Relaxed structures from a DFT study of Al in place of Hf paired with a vacancy of O at the 180° domain wall on (010) in polar orthorhombic (Pca21) Hf0.5Zr0.5O2

They can include metastable forms and reference structures, such as a clean host or a free molecule. Learned potentials proposed many of the starting structures, and made any amorphous part.

The defect with the wall at one place (AlHf35O143Zr36, charge +1), relaxed in r2SCAN+rVV10:
215
Lattice="5.0629 5.2509 0 -5.0629 5.2509 0 -0.0001 0.0004 45.5355" pbc="T T T"
O -1.25 4.13 -0.003
O 3.813 4.129 -0.003
O -3.8 6.352 0.005
O 1.263 6.352 0.005
Hf 0.057 2.58 1.199
Zr -2.443 5.368 1.221
Zr 2.62 5.368 1.221
Hf 0.057 7.83 1.199
O 1.775 1.967 2.234
O 1.775 7.218 2.234
O -0.749 0.826 2.27
O -0.749 6.077 2.27
O -0.823 3.482 2.791
O -3.354 4.559 2.839
O 1.708 4.559 2.84
O -0.824 8.733 2.791
Zr -2.538 2.81 3.873
Zr 2.525 2.81 3.873
Hf -0.01 5.147 3.888
Hf -0.011 10.398 3.888
O -1.255 1.468 4.897
O -3.8 6.488 4.895
O 1.263 6.488 4.895
O -1.255 6.719 4.897
O -1.243 4.085 5.249
O 3.82 4.085 5.249
O 1.271 3.868 5.25
O 1.271 9.119 5.25
Hf 0.004 2.504 6.237
Zr -2.527 5.441 6.245
Zr 2.535 5.441 6.245
Hf 0.004 7.755 6.237
O 1.804 1.973 7.246
O 1.804 7.223 7.245
O -0.716 0.768 7.272
O -0.716 6.019 7.272
O -0.705 3.385 7.929
O -0.705 8.636 7.929
O -3.246 4.602 7.956
O 1.817 4.602 7.956
Zr -2.519 2.811 8.922
Zr 2.544 2.811 8.922
Hf 0.009 5.123 8.928
Hf 0.009 10.374 8.928
O -1.253 1.448 9.958
O -3.8 6.48 9.956
O 1.263 6.48 9.956
O -1.253 6.699 9.958
O 1.28 3.841 10.304
O -1.237 4.091 10.3
O 3.827 4.091 10.3
O 1.28 9.092 10.305
Hf -0.008 2.505 11.275
Zr -2.539 5.414 11.303
Zr 2.524 5.415 11.302
Hf -0.008 7.756 11.275
O 1.662 1.884 12.384
O -0.868 6.125 12.445
O 4.195 6.125 12.444
O 1.662 7.135 12.384
O -0.748 3.451 12.905
O -0.747 8.702 12.906
O -3.278 4.558 12.96
O 1.785 4.558 12.959
Zr -2.399 2.692 13.929
Zr -2.398 7.944 13.927
Hf 0.07 5.164 13.968
Hf 0.069 10.416 13.969
O -1.275 1.443 15.204
O 1.307 3.647 15.178
O -1.205 4.141 15.225
O 3.858 4.142 15.228
O -1.276 6.693 15.205
O 1.305 8.899 15.18
O -3.833 6.347 15.262
O 1.23 6.349 15.26
Hf -0.02 2.647 16.385
Zr -2.597 5.101 16.404
Zr 2.462 5.101 16.406
Hf -0.023 7.897 16.384
O -1.752 3.238 17.449
O 0.772 4.385 17.483
O -1.752 8.492 17.451
O 0.786 9.624 17.498
O 0.798 1.739 18.024
O 0.794 6.99 18.026
O -1.73 5.883 18.064
O 3.332 5.888 18.067
Hf 0.002 0.054 19.076
Hf -0.001 5.304 19.081
Zr -2.53 7.644 19.057
Zr 2.52 7.653 19.053
O 1.255 3.731 20.108
O -1.265 3.961 20.121
O 3.808 3.964 20.117
O 1.244 8.976 20.145
O -3.849 6.348 20.478
O 1.214 6.355 20.479
O -1.294 6.588 20.461
O 3.761 6.585 20.461
Hf -0.025 2.679 21.418
Zr 2.523 5.011 21.423
Hf -0.02 7.929 21.442
Zr -2.551 4.995 21.45
O -1.803 3.212 22.485
O 0.75 4.385 22.486
O -1.806 8.49 22.456
O 0.753 9.619 22.599
O 0.663 1.783 23.129
O -1.82 5.849 23.129
O 3.205 5.861 23.181
O 0.673 7.053 23.168
Hf -0.014 5.268 24.089
Zr -2.629 7.647 24.068
Zr 2.454 7.632 24.142
Hf 4.98 5.321 24.159
O -1.303 3.951 25.112
O 1.194 3.681 25.188
O 3.75 3.939 25.154
O -1.342 6.546 25.417
O -3.871 6.315 25.529
O 1.171 6.288 25.508
O 3.726 6.606 25.528
O 1.19 8.979 25.488
Zr -2.446 5.054 26.431
Hf -0.047 2.654 26.548
Hf -0.16 7.777 26.455
Zr 2.511 5.022 26.577
O -1.824 3.333 27.509
O -1.758 8.538 27.533
O 0.737 4.368 27.591
O 0.689 1.532 28.144
O -1.694 5.961 28.063
O 0.756 7.202 28.124
O 3.302 5.915 28.211
Hf 0.012 5.412 29.212
Zr -2.624 7.649 29.185
Zr 2.497 7.762 29.225
Al -0.305 0.496 29.44
O 1.293 3.808 30.174
O -1.236 4.116 30.174
O 3.934 4.25 30.191
O 1.319 9.043 30.208
O -3.921 6.431 30.533
O 1.223 6.448 30.528
O -1.314 6.737 30.478
O -1.308 1.529 30.568
Zr -2.582 5.119 31.547
Hf -0.009 8.105 31.519
Hf 0.009 2.844 31.6
Zr 2.55 5.123 31.57
O -1.8 3.354 32.529
O 0.721 4.56 32.544
O -1.832 8.582 32.483
O -4.348 4.543 32.569
O 0.732 1.921 33.225
O -1.796 5.976 33.214
O 3.283 5.972 33.235
O 0.725 7.182 33.192
Hf 0.009 5.457 34.237
Zr -2.51 7.745 34.238
Zr 2.536 7.751 34.235
Hf 0.02 0.194 34.264
O 1.261 3.874 35.2
O -1.256 4.067 35.204
O 3.806 4.059 35.196
O 1.26 9.123 35.215
O -1.246 1.434 35.593
O -3.784 6.505 35.596
O 1.269 6.501 35.585
O -1.244 6.685 35.587
Hf 0.014 2.821 36.583
Zr -2.517 5.113 36.596
Zr 2.539 5.116 36.59
Hf 0.012 8.068 36.591
O -1.809 3.325 37.558
O -4.351 4.555 37.584
O 0.712 4.557 37.582
O -1.812 8.576 37.552
O 0.71 1.927 38.259
O -1.805 5.954 38.285
O 3.253 5.95 38.285
O 0.714 7.175 38.259
Hf 0.006 0.182 39.28
Hf 0.008 5.431 39.282
Zr -2.526 7.742 39.273
Zr 2.539 7.741 39.274
O 1.256 3.852 40.269
O -1.257 4.063 40.267
O 3.805 4.062 40.266
O 1.257 9.103 40.268
O -1.252 1.444 40.628
O -3.797 6.469 40.624
O 1.265 6.468 40.625
O -1.252 6.695 40.627
Hf 0.022 2.788 41.629
Zr -2.513 5.123 41.642
Zr 2.551 5.122 41.643
Hf 0.022 8.039 41.628
O -1.698 3.374 42.678
O -4.23 4.453 42.727
O 0.833 4.453 42.727
O -1.699 8.625 42.678
O 0.756 1.859 43.251
O -1.769 5.966 43.286
O 3.294 5.966 43.286
O 0.755 7.11 43.251
Hf -0.048 0.104 44.317
Zr 2.451 2.565 44.295
Hf -0.048 5.355 44.317
Zr 2.451 7.816 44.295
O -1.256 1.582 45.514
O 1.262 3.805 45.522
O -1.256 6.833 45.514
O 1.262 9.056 45.522

The defect with the wall at one place (AlHf35O143Zr36, charge +1), relaxed in r2SCAN+rVV10:
215
Lattice="5.0629 5.2509 0 -5.0629 5.2509 0 -0.0001 0.0004 45.5355" pbc="T T T"
O 1.252 3.783 0.015
O -3.86 6.333 0.037
O 1.203 6.333 0.038
O 1.252 9.034 0.015
O -1.255 4.12 0.06
O 3.808 4.12 0.063
Hf 0.016 2.571 1.207
Zr -2.473 5.369 1.226
Zr 2.589 5.37 1.229
Hf 0.015 7.822 1.206
O -0.778 0.829 2.302
O 1.751 1.981 2.261
O -0.78 6.081 2.3
O 1.752 7.233 2.259
O -0.808 3.477 2.837
O -0.806 8.724 2.843
O -3.344 4.58 2.884
O 1.72 4.582 2.885
Zr -2.542 2.826 3.881
Zr 2.523 2.817 3.884
Hf -0.014 5.162 3.903
Hf -0.01 10.41 3.904
O -1.258 1.483 4.933
O -3.804 6.501 4.928
O 1.256 6.516 4.926
O -1.26 6.731 4.938
O 1.283 3.892 5.286
O -1.234 4.104 5.283
O 3.832 4.105 5.293
O 1.286 9.139 5.299
Zr 2.546 5.477 6.241
Hf 0.013 2.528 6.25
Zr -2.517 5.46 6.27
Hf 0.011 7.777 6.263
O -0.709 0.798 7.322
O 1.833 2.003 7.257
O -0.693 6.035 7.301
O 1.828 7.255 7.288
O -0.675 3.398 7.958
O -3.22 4.63 8.039
O 1.855 4.638 7.984
O -0.66 8.659 7.983
Zr 2.538 2.88 8.924
Hf 0.073 5.152 8.938
Zr -2.495 2.848 8.964
Hf 0.02 10.412 8.958
O -3.78 6.569 9.918
O 1.291 6.543 9.989
O -1.238 6.742 9.952
O -1.223 1.496 10.057
O -1.188 4.132 10.278
O 3.837 4.134 10.33
O 1.3 3.878 10.359
O -3.736 3.969 10.477
Zr -2.42 5.554 11.15
Hf 0.004 2.511 11.377
Zr 2.564 5.465 11.371
Hf -0.005 7.833 11.362
O 1.767 1.835 12.342
O -0.774 6.115 12.362
O 1.736 7.285 12.355
O -0.771 0.83 12.55
O -1.028 3.546 12.865
O 1.649 4.53 12.949
O -0.735 8.804 12.986
Zr 2.518 2.823 13.984
Hf -0.081 5.095 14.011
Zr -2.52 2.644 14.08
Al 4.808 5.16 14.143
O -3.96 6.349 14.883
O 1.192 6.406 14.99
O -1.335 6.684 14.958
O 1.179 9.115 15.033
O -1.325 1.376 15.05
O 1.201 3.793 15.316
O -1.319 4.014 15.349
O 3.765 4.098 15.336
Zr -2.644 5.405 16.284
Hf -0.057 7.74 16.319
Hf -0.05 2.432 16.369
Zr 2.458 5.376 16.391
O 1.76 1.937 17.267
O -0.771 5.989 17.299
O 1.758 7.239 17.258
O 4.265 5.982 17.381
O -3.382 4.54 17.946
O -0.783 3.354 18.006
O 1.71 4.559 18.044
O -0.816 8.604 17.98
Zr -2.608 2.781 19.022
Zr 2.441 2.776 19.036
Hf -0.105 5.099 19.022
Hf -0.09 10.324 19.046
O -1.334 1.409 20.003
O -3.873 6.462 19.974
O 1.187 6.471 19.972
O -1.331 6.662 19.99
O 1.164 3.847 20.381
O -1.356 4.037 20.364
O 3.71 4.02 20.373
O 1.175 9.094 20.36
Hf -0.086 2.463 21.379
Zr -2.614 5.413 21.39
Zr 2.443 5.414 21.383
Hf -0.081 7.71 21.378
O 1.737 1.952 22.339
O 1.737 7.202 22.339
O -0.781 5.972 22.366
O 4.28 5.968 22.369
O -0.792 3.357 23.039
O -0.786 8.602 23.043
O -3.333 4.569 23.067
O 1.734 4.573 23.072
Zr -2.61 2.783 24.07
Zr 2.454 2.784 24.068
Hf -0.078 5.095 24.076
Hf -0.08 10.346 24.074
O -1.323 1.424 25.056
O -3.871 6.46 25.054
O 1.192 6.461 25.055
O -1.323 6.674 25.055
O 1.178 3.831 25.414
O -1.339 4.055 25.41
O 3.724 4.055 25.412
O 1.179 9.081 25.414
Hf -0.09 2.483 26.426
Zr -2.619 5.4 26.442
Zr 2.444 5.4 26.443
Hf -0.09 7.735 26.426
O 1.638 1.903 27.465
O -0.893 6.063 27.513
O 4.17 6.063 27.514
O 1.637 7.153 27.466
O -0.827 3.412 28.042
O -0.827 8.663 28.043
O -3.364 4.558 28.079
O 1.698 4.557 28.08
Zr -2.52 2.702 29.097
Zr 2.543 2.701 29.097
Hf -0.025 5.162 29.12
Hf -0.025 10.413 29.12
O -1.316 1.46 30.304
O 1.18 3.68 30.307
O -1.337 4.162 30.339
O 3.726 4.162 30.339
O -3.868 6.381 30.326
O 1.194 6.381 30.327
O -1.316 6.711 30.304
O 1.18 8.931 30.307
Hf -0.119 2.674 31.54
Hf -0.119 7.925 31.54
Zr -2.69 5.141 31.566
Zr 2.373 5.141 31.566
O -1.834 3.287 32.568
O 0.693 4.418 32.608
O -1.834 8.538 32.569
O 0.692 9.669 32.608
O 0.782 1.759 33.114
O 0.782 7.01 33.115
O -1.749 5.948 33.166
O 3.313 5.948 33.166
Hf -0.041 0.102 34.232
Hf -0.041 5.353 34.232
Zr -2.575 7.69 34.214
Zr 2.488 7.69 34.214
O 1.202 3.777 35.234
O -1.315 4.012 35.231
O 3.748 4.012 35.231
O 1.202 9.028 35.234
O -1.316 1.38 35.583
O -3.864 6.411 35.581
O 1.199 6.411 35.582
O -1.316 6.631 35.583
Hf -0.05 2.74 36.584
Zr -2.583 5.056 36.592
Zr 2.48 5.055 36.592
Hf -0.05 7.991 36.584
O -1.849 3.27 37.584
O 0.672 4.476 37.61
O -1.849 8.521 37.584
O 0.672 9.727 37.61
O 0.671 1.856 38.267
O -1.851 5.893 38.294
O 3.212 5.893 38.294
O 0.671 7.107 38.267
Hf -0.044 0.119 39.278
Hf -0.044 5.37 39.278
Zr -2.578 7.681 39.271
Zr 2.486 7.681 39.271
O 1.217 3.791 40.297
O -1.298 4.009 40.296
O 3.764 4.009 40.296
O 1.217 9.042 40.297
O -1.308 1.395 40.646
O -3.855 6.402 40.642
O 1.208 6.402 40.642
O -1.308 6.647 40.645
Hf -0.022 2.732 41.629
Hf -0.022 7.983 41.629
Zr -2.555 5.073 41.652
Zr 2.508 5.074 41.652
O -1.71 3.34 42.717
O -1.709 8.592 42.718
O 0.821 4.378 42.773
O 0.821 9.629 42.773
O 0.722 1.796 43.26
O -1.807 5.921 43.307
O 3.255 5.921 43.308
O 0.723 7.047 43.26
Zr 2.391 2.533 44.29
Hf -0.086 5.32 44.324
Hf 4.976 5.32 44.324
Zr 2.392 7.784 44.29
O -1.31 1.571 45.531
O -1.31 6.822 45.53

The defect with the wall at one place (AlHf35O143Zr36, charge +1), relaxed in r2SCAN+rVV10:
215
Lattice="5.0629 5.2509 0 -5.0629 5.2509 0 -0.0001 0.0004 45.5355" pbc="T T T"
Hf 0.078 2.544 1.199
Zr -2.433 5.335 1.217
Zr 2.63 5.335 1.217
Hf 0.077 7.795 1.199
O 1.79 1.923 2.234
O 1.79 7.173 2.234
O -0.731 0.78 2.265
O -0.731 6.031 2.265
O -0.807 3.436 2.791
O -3.336 4.514 2.838
O 1.727 4.514 2.838
O -0.807 8.687 2.791
Zr -2.52 2.764 3.878
Zr 2.543 2.764 3.878
Hf 0.007 5.101 3.888
Hf 0.007 10.352 3.888
O -1.235 1.418 4.899
O -3.779 6.439 4.896
O 1.284 6.439 4.896
O -1.235 6.669 4.899
O 1.289 3.82 5.254
O -1.224 4.034 5.252
O 3.839 4.034 5.252
O 1.289 9.071 5.254
Hf 0.027 2.449 6.243
Hf 0.027 7.7 6.243
Zr -2.506 5.39 6.253
Zr 2.557 5.391 6.253
O 1.839 1.926 7.243
O 1.839 7.177 7.243
O -0.679 5.954 7.269
O 4.384 5.954 7.269
O -0.68 3.322 7.944
O -0.68 8.573 7.945
O -3.219 4.55 7.973
O 1.845 4.551 7.973
Zr -2.506 2.757 8.937
Zr 2.557 2.758 8.937
Hf 0.022 5.056 8.941
Hf 0.022 10.307 8.941
O -1.236 1.368 9.944
O -3.781 6.438 9.94
O 1.282 6.438 9.941
O -1.237 6.619 9.942
O 1.293 3.809 10.33
O -1.221 3.995 10.329
O 3.842 3.995 10.331
O 1.294 9.06 10.33
Hf 0.026 2.42 11.286
Zr -2.507 5.372 11.294
Zr 2.556 5.371 11.296
Hf 0.026 7.67 11.286
O -0.674 5.93 12.321
O 4.39 5.931 12.325
O -3.217 7.153 12.295
O 1.844 7.153 12.296
O -0.659 3.294 13.003
O -3.199 4.528 13.032
O 1.869 4.533 13.032
O -0.655 8.538 13.008
Zr -2.489 2.739 13.978
Zr 2.576 2.727 13.984
Hf 0.039 5.035 13.984
Hf 0.041 10.282 13.985
O -1.223 1.353 15.01
O -3.77 6.4 14.996
O 1.295 6.418 15.005
O -1.227 6.595 15.011
O 1.312 3.778 15.371
O -1.2 3.984 15.375
O 1.319 9.025 15.397
O -1.199 9.236 15.385
Hf 0.035 2.416 16.332
Zr 2.568 5.358 16.323
Zr -2.498 5.334 16.356
Hf 0.038 7.654 16.351
O -3.251 7.087 17.348
O -0.718 5.928 17.406
O 4.328 5.954 17.438
O 1.803 7.082 17.437
O -0.664 3.262 18.038
O 1.862 4.465 18.016
O -0.635 8.527 18.042
O -3.205 4.456 18.113
Zr 2.577 2.714 18.994
Hf 0.15 5.064 18.998
Hf 0.089 10.32 19.012
Zr -2.438 2.698 19.086
O -3.737 6.391 20.035
O -1.227 6.653 20.133
O 1.322 6.358 20.19
O -1.219 1.452 20.347
O -1.16 4.128 20.271
O 3.846 4.115 20.272
O 1.333 3.683 20.367
O 1.34 9.008 20.619
Zr -2.446 5.362 21.34
Hf -0.053 7.701 21.433
Hf -0.014 2.617 21.547
Zr 2.654 5.214 21.57
O 1.443 1.538 22.59
O -1.569 3.574 22.621
O -1.316 8.786 22.632
O -1.11 6.205 22.681
O 1.173 4.245 22.787
O 1.327 6.929 22.794
O 3.971 6.193 23.02
Zr 2.498 2.651 23.997
Zr -2.455 2.582 24.136
Hf 0.087 5.396 24.109
Al -0.216 0.299 24.509
O 1.18 9.16 24.889
O 1.274 3.82 25.223
O -1.246 4.21 25.15
O 3.78 4.266 25.171
O 1.134 1.256 25.286
O -1.329 6.812 25.305
O 1.212 6.523 25.405
O -1.317 1.505 25.521
Zr -2.601 5.236 26.433
Hf -0.046 8.131 26.409
Hf -0.04 2.861 26.528
Zr 2.469 5.175 26.556
O -1.881 3.401 27.417
O -4.384 4.611 27.392
O 3.249 3.377 27.451
O 0.678 4.581 27.514
O 0.745 1.929 28.105
O -1.8 6.027 28.098
O 0.719 7.212 28.074
O 3.269 6.018 28.184
Hf 0.004 0.218 29.171
Hf -0.016 5.504 29.179
Zr -2.529 7.792 29.171
Zr 2.52 7.797 29.153
O 1.237 3.906 30.128
O -1.284 4.11 30.116
O 3.786 4.104 30.131
O 1.228 9.162 30.11
O -1.252 1.472 30.509
O -3.803 6.531 30.501
O 1.255 6.549 30.502
O -1.265 6.727 30.502
Hf -0.006 2.852 31.517
Zr -2.541 5.149 31.528
Zr 2.522 5.155 31.523
Hf -0.007 8.108 31.525
O -1.837 3.352 32.469
O 3.229 3.355 32.474
O -4.371 4.593 32.498
O 0.688 4.598 32.499
O 0.705 1.955 33.182
O -1.812 5.984 33.208
O 3.248 5.981 33.212
O 0.703 7.208 33.187
Hf 0.006 0.216 34.221
Hf 0.008 5.466 34.221
Zr -2.524 7.765 34.212
Zr 2.54 7.764 34.212
O 1.253 3.891 35.176
O -1.261 4.076 35.173
O 3.802 4.076 35.176
O 1.253 9.142 35.175
O -1.248 1.447 35.565
O -3.793 6.517 35.562
O 1.27 6.518 35.563
O -1.249 6.698 35.565
Hf 0.011 2.829 36.565
Zr -2.524 5.128 36.569
Zr 2.539 5.128 36.57
Hf 0.011 8.08 36.565
O -1.812 3.334 37.531
O -1.812 8.585 37.532
O -4.35 4.564 37.56
O 0.712 4.564 37.56
O 0.713 1.931 38.236
O 0.712 7.182 38.236
O -1.805 5.959 38.262
O 3.258 5.959 38.262
Hf 0.007 0.185 39.263
Hf 0.007 5.436 39.263
Zr -2.523 7.746 39.254
Zr 2.54 7.746 39.254
O -1.256 4.065 40.25
O 1.257 3.852 40.252
O 3.807 4.065 40.25
O 1.257 9.103 40.252
O -1.249 1.446 40.608
O -3.794 6.468 40.605
O 1.269 6.468 40.605
O -1.249 6.697 40.608
Hf 0.027 2.784 41.618
Zr -2.509 5.121 41.629
Zr 2.554 5.121 41.629
Hf 0.027 8.035 41.619
O -1.694 3.37 42.666
O -4.224 4.45 42.713
O 0.839 4.45 42.713
O -1.694 8.622 42.666
O 0.766 1.855 43.24
O 0.766 7.106 43.24
O -1.755 5.962 43.271
O 3.308 5.962 43.271
Hf -0.042 0.091 44.307
Hf -0.042 5.341 44.307
Zr -2.594 7.801 44.289
Zr 2.469 7.801 44.289
O -1.243 1.558 45.513
O 1.274 3.778 45.524
O -1.241 4.107 45.515
O 3.822 4.107 45.515
O -3.783 6.327 45.528
O 1.28 6.327 45.528
O -1.243 6.809 45.513
O 1.274 9.029 45.524
